Relaxed crystal structures

ZnGaAlO4 (P3m1), relaxed in r2SCAN:
{"group": "P3m1", "cell": {"a": 3.094, "c": 8.529}, "sites": [["Zn", "1a", 0, 0, 0], ["Ga", "1b", "1/3", "2/3", 0.3449], ["Al", "1c", "2/3", "1/3", 0.6871], ["O", "1a", 0, 0, 0.2295], ["O", "1a", 0, 0, 0.684], ["O", "1c", "2/3", "1/3", 0.4595], ["O", "1c", "2/3", "1/3", 0.9104]]}

ZnGaAlO4 (C2/m), relaxed in r2SCAN:
{"group": "C2/m", "cell": {"a": 16.399, "b": 11.602, "c": 5.805, "beta": 90}, "sites": [["Al", "8j", 0.8757, 0.1233, 0.2444], ["Ga", "8j", 0.8743, 0.3733, 0.2445], ["Al", "4g", 0, 0.2469, 0], ["Ga", "4h", 0, 0.2471, 0.5], ["Al", "4i", 0.2482, 0, -0.0009], ["Ga", "4i", 0.2484, 0, 0.5006], ["Zn", "4i", 0.0632, 0, 0.2504], ["Zn", "4i", 0.5618, 0, 0.2497], ["Zn", "8j", 0.1875, 0.2514, 0.25], ["O", "8j", -0.008, 0.1358, 0.242], ["O", "8j", -0.0047, 0.3599, 0.2419], ["O", "4i", 0.1279, 0, 0.5356], ["O", "4i", 0.1321, 0, -0.0263], ["O", "4i", 0.6306, 0, 0.5254], ["O", "4i", 0.635, 0, -0.016], ["O", "8j", 0.1208, 0.2446, 0.5305], ["O", "8j", 0.1165, 0.2446, -0.0212], ["O", "8j", 0.254, 0.1114, 0.2421], ["O", "8j", 0.2588, 0.3873, 0.2419]]}

ZnGaAlO4 (Imma), relaxed in r2SCAN:
{"group": "Imma", "cell": {"a": 5.806, "b": 5.791, "c": 41.071}, "sites": [["Al", "4b", 0, 0, 0.5], ["Al", "8i", 0.2501, 0.25, 0.0483], ["Al", "8h", 0, 0.001, 0.0968], ["Ga", "8i", 0.2491, 0.75, 0.1469], ["Ga", "8h", 0.5, 0.0001, 0.1984], ["Ga", "4c", 0.25, 0.25, 0.25], ["Zn", "4e", 0, 0.75, 0.0242], ["Zn", "4e", 0.5, 0.75, 0.0726], ["Zn", "4e", 0.5, 0.25, 0.1212], ["Zn", "4e", 0, 0.25, 0.1724], ["Zn", "4e", 0, 0.75, 0.2242], ["O", "8i", 0.2809, 0.75, -0.0023], ["O", "8h", 0, 0.4686, 0.0507], ["O", "8h", 0.5, 0.4691, 0.0461], ["O", "8i", 0.2173, 0.75, 0.0986], ["O", "8i", 0.2203, 0.25, 0.0945], ["O", "8h", 0.5, 0.5213, 0.1497], ["O", "8h", 0, 0.5183, 0.1434], ["O", "8i", 0.27, 0.25, 0.2012], ["O", "8i", 0.2696, 0.75, 0.1955], ["O", "8h", 0, 0.4798, 0.2529]]}
